Computed properties of Cs2RbInF6 (R-3)

This crystal was built from Cs3RhF6 (R-3; itself a constructed crystal) by replacing 33.3% of the Cs by Rb in an ordered pattern, then replacing Rh by In.

How was it computed?
Structure relaxed by PBEsol in our DFT code. Also run on that structure: the hybrid HSE06 (VASP). Relaxed separately: the machine-learned potential SevenNet-0 and SCAN+rVV10 (VASP).

Computing times, on virtual CPUs of a shared AMD EPYC server
Method | k-points | One run
PBEsol (our DFT code) | 5×5×5 | 27 s on 1 CPU
SCAN+rVV10 (VASP) | 5×5×5 | not given
r2SCAN (our DFT code) | 5×5×5 | 28 s on 1 CPU
DD-r2SCANH (our DFT code) | 3×3×3 | 58 s on 1 CPU
HSE06 (VASP) | 3×3×3 | not given
HSE06+BSE (VASP) | 4×4×4 | not given
SevenNet-0 | n/a | under 1 s on 1 CPU
One run is the wall time to compute the 10-atom cell from scratch, at fixed geometry with those k-points, plus any analysis of its bands, orbitals and charges, which differs between methods. One run of DD-r2SCANH (our DFT code) leaves out the run for its permittivity. Semilocal runs correct the energies, forces and stresses of HSE06 (VASP) for a coarse k-mesh, and a single run's time leaves them out. The time of a method with +BSE in its name includes its semilocal bands and screening, but not the run whose gap it borrows.

SCAN+rVV10 is the meta-GGA SCAN with nonlocal correlation for dispersion forces. SCAN+rVV10 typically makes a semiconductor's gap 0.8 eV too narrow. The HSE06 k-mesh is coarse, which can put its gap about 0.05 eV off.

Where are the atoms?
The crystal is trigonal (R-3). Its primitive cell in extended XYZ format, in Å:
10
Lattice="3.3699 5.3158 1.9456 0 5.3158 -3.8913 -3.3699 5.3158 1.9456" pbc="T T T"
F -1.635 9.179 -0.492
F 1.635 6.768 0.492
F 0.391 9.179 1.662
F -0.391 6.768 -1.662
F 1.243 9.179 -1.17
F -1.243 6.768 1.17
In 0 7.974 0
Rb 0 0 0
Cs 0 4.043 0
Cs 0 11.904 0

Rb has 6 F at 2.69 Å; In has 6 F at 2.09 Å.

What does the calculation predict?
Property | Method and value
Band gap (eV) | PBEsol gives 5.53, HSE06 gives 7.63, SCAN+rVV10 gives 6.32
Formation energy (eV/atom) | PBEsol gives −2.748, SevenNet-0 gives −2.732, SCAN+rVV10 gives −3.032
Volume per atom (Å³) | PBEsol gives 20.91, SevenNet-0 gives 22.34, SCAN+rVV10 gives 20.54
Mean static permittivity | PBEsol gives 9.5
Harmonic-mean electron mass (m_e) | PBEsol gives 0.512, HSE06 gives 0.502
Long-wavelength refractive index | PBEsol gives 1.52

In PBEsol the gap is indirect; the valence edge is mainly F p. The hybrid DD-r2SCANH in our DFT code disagrees on the band gap, giving 10.94 eV. Excitons were added by the Bethe-Salpeter equation (HSE06+BSE, in VASP), on r2SCAN bands moved rigidly to the gap of HSE06. In tests, such excitons' binding energies lay 10 to 90% above those of published calculations. The ions are held still. In a polar crystal their screening weakens the real binding, at times severalfold if it is well under 1 eV. The equation's k-mesh and limited bands can put its refractive index 5% off, or 10% near the absorption edge. HSE06's gap is often 1 to 3 eV too narrow in a wide-gap crystal, and about 1 eV in a thin film, which puts the excitons too low by as much, and an index up to 15% too high. In HSE06+BSE, the lowest direct exciton's binding energy is 2.36 eV, the lowest bright exciton's energy is 5.82 eV and the mean refractive index at 589 nm is 1.54. The binding energy counts from the smallest direct gap, and that exciton is dark or weak.

What is known of its stability?
At 0 K, PBEsol finds it unstable against strain.